Relaxed point defects in SbCuS2 (Pnma)

Each is one defect in a periodic cell, named by the atoms that it adds and removes. Nearby atoms may have rearranged, and its site needn't be the most stable one. Unless it was free, the lattice is the bulk crystal's, which may come from another functional.

Cu in place of one Sb atom (Cu17S32Sb15, charge -2), loosely relaxed in r2SCAN+rVV10:
64
Lattice="6.0465 -7.541 0 6.0465 7.541 0 0 0 14.4183" pbc="T T T"
Sb 7.376 -2.977 0.941
Sb 7.39 0.941 0.941
Sb 7.377 4.861 0.936
S 3.866 0.942 1.252
S 3.75 -2.794 1.435
S 9.788 0.941 1.428
S 3.753 4.673 1.436
Cu 1.778 0.942 1.901
S 6.729 -4.763 2.516
Cu 4.455 -4.703 2.49
Cu 10.513 -0.96 2.482
Cu 4.546 -0.905 2.48
Cu 4.573 2.783 2.47
S 6.737 6.644 2.511
S 6.821 -0.982 2.553
S 6.842 2.868 2.552
Cu 7.524 -4.71 4.645
Cu 1.461 -0.955 4.648
S 3.75 -0.935 4.616
S 3.766 2.82 4.605
Cu 7.527 -0.948 4.709
S 9.806 -0.943 4.652
Cu 7.528 2.829 4.713
S 9.805 2.829 4.661
S 6.802 -2.839 5.806
S 0.758 0.943 5.786
S 6.773 0.941 5.791
S 6.799 4.719 5.812
Sb 4.389 -2.815 6.282
Sb 4.362 0.944 6.275
Sb 10.453 0.942 6.309
Sb 4.388 4.699 6.279
Sb 7.713 -4.72 8.119
Sb 1.666 -0.931 8.118
Sb 7.695 -0.939 8.106
Sb 7.693 2.828 8.107
S 5.3 -4.711 8.6
S 5.296 -0.936 8.619
S 5.294 2.819 8.627
S 5.3 6.602 8.6
Cu 4.563 -2.827 9.714
Cu 4.551 0.937 9.739
Cu 10.604 0.946 9.708
Cu 4.567 4.719 9.713
S 2.279 -2.829 9.76
S 8.328 -2.821 9.761
S 2.265 0.943 9.809
S 8.32 0.945 9.764
S 5.324 -6.598 11.844
S 5.301 -2.835 11.86
Cu 7.59 -2.836 11.921
S 5.295 0.945 11.9
Cu 7.579 0.947 11.92
S 5.303 4.726 11.86
Cu 7.591 4.735 11.919
Cu 1.548 0.945 12.013
S 8.312 -4.696 13.018
S 2.266 -0.953 13.023
S 8.344 -0.938 12.961
S 8.343 2.831 12.958
Sb 4.699 -4.709 13.488
Sb 10.746 -0.943 13.488
Sb 4.639 -0.894 13.622
Sb 4.637 2.785 13.62

Cu in place of one Sb atom (Cu17S32Sb15, charge -1, atomic moments summing to 0.9 μB), loosely relaxed in r2SCAN+rVV10:
64
Lattice="6.0465 -7.541 0 6.0465 7.541 0 0 0 14.4183" pbc="T T T"
Sb 7.385 -2.956 0.926
Sb 7.394 0.942 0.938
Sb 7.385 4.84 0.925
S 3.846 0.94 1.269
S 3.765 -2.791 1.444
S 9.798 0.94 1.436
S 3.768 4.665 1.443
Cu 1.749 0.946 1.899
Cu 4.475 -4.704 2.493
S 6.748 -4.739 2.522
Cu 10.527 -0.964 2.484
Cu 4.546 -0.889 2.491
Cu 4.562 2.761 2.485
S 6.752 6.627 2.516
S 6.816 -0.974 2.554
S 6.828 2.861 2.553
S 3.753 -0.938 4.626
S 9.818 -0.944 4.649
S 3.77 2.825 4.621
Cu 7.532 -4.7 4.655
Cu 1.464 -0.956 4.655
Cu 7.54 -0.946 4.702
Cu 7.542 2.832 4.704
S 9.818 2.831 4.657
S 6.8 -6.594 5.777
S 6.803 -2.83 5.806
S 6.784 0.944 5.783
S 6.801 4.715 5.809
Sb 4.393 -2.817 6.289
Sb 4.374 0.943 6.275
Sb 10.449 0.942 6.302
Sb 4.392 4.704 6.289
Sb 7.714 -4.719 8.118
Sb 1.667 -0.931 8.114
Sb 7.702 -0.939 8.103
Sb 7.701 2.828 8.102
S 5.304 -4.709 8.614
S 5.302 -0.939 8.626
S 5.301 2.819 8.635
S 5.305 6.599 8.613
Cu 4.559 -2.826 9.714
Cu 4.545 0.935 9.732
Cu 10.6 0.946 9.701
Cu 4.562 4.718 9.714
S 2.277 -2.827 9.76
S 8.326 -2.823 9.765
S 2.262 0.942 9.808
S 8.318 0.945 9.764
S 5.312 -6.598 11.84
S 5.303 -2.829 11.86
Cu 7.589 -2.836 11.916
S 5.292 0.943 11.888
Cu 7.574 0.947 11.917
S 5.308 4.72 11.86
Cu 7.595 4.734 11.912
Cu 1.533 0.937 12.002
S 8.291 -4.704 13.016
S 2.248 -0.952 13.025
S 8.33 -0.937 12.967
S 8.33 2.83 12.965
Sb 4.685 -4.712 13.49
Sb 10.732 -0.941 13.489
Sb 4.623 -0.905 13.595
Sb 4.619 2.794 13.593

Sb in place of one S atom (Cu16S31Sb17, charge -1), loosely relaxed in r2SCAN+rVV10:
64
Lattice="6.0465 -7.541 0 6.0465 7.541 0 0 0 14.4183" pbc="T T T"
Sb 7.403 -2.774 0.877
Sb 1.355 0.891 0.878
Sb 7.343 0.901 0.881
Sb 7.339 4.751 0.881
S 3.814 0.929 1.333
S 3.816 4.721 1.338
S 3.689 -2.811 1.407
S 9.738 0.928 1.412
Cu 4.2 -4.71 2.51
Cu 4.485 -0.948 2.484
Cu 10.543 -0.943 2.48
Cu 4.47 2.822 2.483
S 6.772 2.826 2.521
S 6.762 -0.925 2.569
S 6.772 6.581 2.571
Sb 6.689 -4.715 2.741
S 9.833 -0.943 4.648
Cu 1.502 -0.945 4.701
S 3.78 -0.943 4.653
Cu 7.556 -0.931 4.691
S 3.822 2.827 4.679
Cu 7.504 2.817 4.688
S 9.774 2.828 4.732
Cu 7.639 -4.713 5.058
S 6.812 0.937 5.801
S 6.814 4.713 5.791
S 6.814 -2.753 5.889
S 0.761 0.877 5.897
Sb 4.39 -2.809 6.345
Sb 4.419 0.939 6.314
Sb 10.43 0.922 6.347
Sb 4.421 4.715 6.311
Sb 7.759 -4.708 8.144
Sb 7.717 -0.954 8.086
Sb 1.671 -0.933 8.086
Sb 7.731 2.83 8.088
S 5.33 -4.709 8.592
S 5.318 -0.93 8.631
S 5.318 2.832 8.604
S 5.318 6.596 8.632
S 2.292 -2.849 9.746
Cu 4.572 -2.83 9.7
Cu 4.576 0.955 9.708
S 8.341 0.964 9.74
Cu 10.62 0.957 9.704
Cu 4.573 4.713 9.704
S 8.343 -2.82 9.771
S 2.299 0.938 9.765
S 5.341 -6.55 11.836
S 5.337 -2.871 11.834
S 5.327 0.963 11.849
S 5.315 4.699 11.847
Cu 7.611 -2.823 11.927
Cu 1.571 0.946 11.922
Cu 7.6 1.001 11.876
Cu 7.584 4.651 11.878
S 2.344 -0.996 12.842
S 8.392 -0.891 12.85
S 2.297 2.831 12.987
S 8.32 2.828 13.031
Sb 4.682 -4.709 13.542
Sb 4.705 -0.951 13.458
Sb 10.752 -0.927 13.461
Sb 4.679 2.832 13.543

Sb in place of one Cu atom (Cu15S32Sb17, charge +2), loosely relaxed in r2SCAN+rVV10:
64
Lattice="6.0465 -7.541 0 6.0465 7.541 0 0 0 14.4183" pbc="T T T"
Sb 7.447 0.882 0.798
Sb 7.448 4.771 0.799
Sb 7.35 -2.804 0.858
Sb 1.301 0.913 0.858
S 9.811 -2.55 1.215
S 3.764 0.655 1.215
S 3.779 -2.867 1.402
S 9.827 0.967 1.407
Cu 4.606 -4.721 2.488
S 0.761 -0.942 2.534
S 6.818 -0.948 2.534
S 6.909 -4.715 2.581
Cu 4.536 -1.043 2.556
Cu 10.57 -0.863 2.572
Sb 4.205 2.827 2.597
S 6.773 2.828 2.566
S 9.772 2.828 4.581
S 9.805 -0.967 4.689
Cu 1.481 -0.945 4.708
S 3.762 -0.916 4.674
Cu 7.527 -0.947 4.711
Cu 7.485 2.826 4.71
Cu 7.482 -4.71 4.799
S 3.695 2.831 5.149
S 6.751 -6.617 5.787
S 6.746 -2.807 5.792
S 6.809 0.929 5.842
S 6.805 4.725 5.84
Sb 4.339 -2.851 6.252
Sb 10.391 0.971 6.256
Sb 4.464 0.787 6.561
Sb 4.461 4.869 6.564
Sb 7.686 -4.71 8.131
Sb 7.747 -0.952 8.124
Sb 1.696 -0.926 8.122
Sb 7.736 2.831 8.09
S 5.284 -4.709 8.582
S 5.322 2.83 8.623
S 5.334 -0.951 8.65
S 5.333 6.615 8.652
Cu 4.541 -2.847 9.658
Cu 4.563 0.95 9.701
Cu 10.604 0.974 9.671
Cu 4.564 4.714 9.702
S 2.278 -2.823 9.751
S 8.34 -2.829 9.781
S 2.291 0.948 9.781
S 8.339 0.943 9.751
S 5.316 -6.579 11.798
S 5.312 -2.848 11.784
S 5.319 0.934 11.829
S 5.312 4.724 11.832
Cu 7.586 -2.821 11.921
Cu 1.542 0.944 11.922
Cu 7.595 0.954 11.887
Cu 7.586 4.713 11.889
S 2.267 -0.969 12.998
S 8.313 -0.912 12.999
S 2.292 2.831 13.008
S 8.333 2.833 12.983
Sb 4.71 -0.996 13.45
Sb 4.717 2.828 13.41
Sb 4.704 -4.71 13.462
Sb 10.752 -0.89 13.453

Sb in place of one Cu atom (Cu15S32Sb17, charge +1, atomic moments summing to 0.6 μB), loosely relaxed in r2SCAN+rVV10:
64
Lattice="6.0465 -7.541 0 6.0465 7.541 0 0 0 14.4183" pbc="T T T"
Sb 7.313 -2.813 0.836
Sb 1.267 0.926 0.833
Sb 7.408 0.869 0.793
Sb 7.408 4.786 0.792
S 9.883 -2.586 1.179
S 3.839 0.687 1.18
S 3.798 -2.867 1.365
S 9.845 0.966 1.364
Cu 4.598 -4.725 2.476
Cu 4.536 -1.043 2.53
S 6.82 -0.962 2.53
S 0.772 -0.926 2.529
Cu 10.582 -0.864 2.528
S 6.894 -4.714 2.578
Sb 4.206 2.824 2.57
S 6.736 2.828 2.568
S 9.765 2.827 4.571
S 9.817 -0.97 4.654
Cu 1.49 -0.943 4.704
S 3.769 -0.916 4.655
Cu 7.537 -0.942 4.705
Cu 7.477 2.829 4.707
Cu 7.49 -4.711 4.798
S 3.7 2.833 5.178
S 6.756 -6.616 5.79
S 6.754 -2.805 5.792
S 6.813 0.93 5.848
S 6.812 4.729 5.849
Sb 4.344 -2.852 6.236
Sb 10.392 0.965 6.237
Sb 4.461 0.789 6.556
Sb 4.461 4.87 6.559
Sb 7.671 -4.71 8.139
Sb 7.737 -0.95 8.133
Sb 1.684 -0.926 8.132
Sb 7.724 2.831 8.104
S 5.267 -4.71 8.569
S 5.314 2.829 8.621
S 5.327 -0.96 8.651
S 5.322 6.626 8.658
Cu 4.537 -2.852 9.668
Cu 4.56 0.947 9.704
Cu 10.59 0.983 9.682
Cu 4.565 4.715 9.706
S 2.275 -2.822 9.762
S 8.342 -2.828 9.788
S 2.291 0.947 9.788
S 8.329 0.943 9.764
S 5.313 -6.563 11.802
S 5.313 -2.863 11.79
S 5.314 0.92 11.832
S 5.312 4.737 11.835
Cu 7.588 -2.818 11.931
Cu 1.54 0.937 11.933
Cu 7.593 0.951 11.909
Cu 7.59 4.714 11.908
S 2.264 -0.969 13.034
S 8.309 -0.913 13.034
S 2.293 2.829 13.009
S 8.319 2.832 13.008
Sb 4.743 2.827 13.408
Sb 4.709 -4.71 13.502
Sb 4.734 -1.017 13.493
Sb 10.778 -0.868 13.497
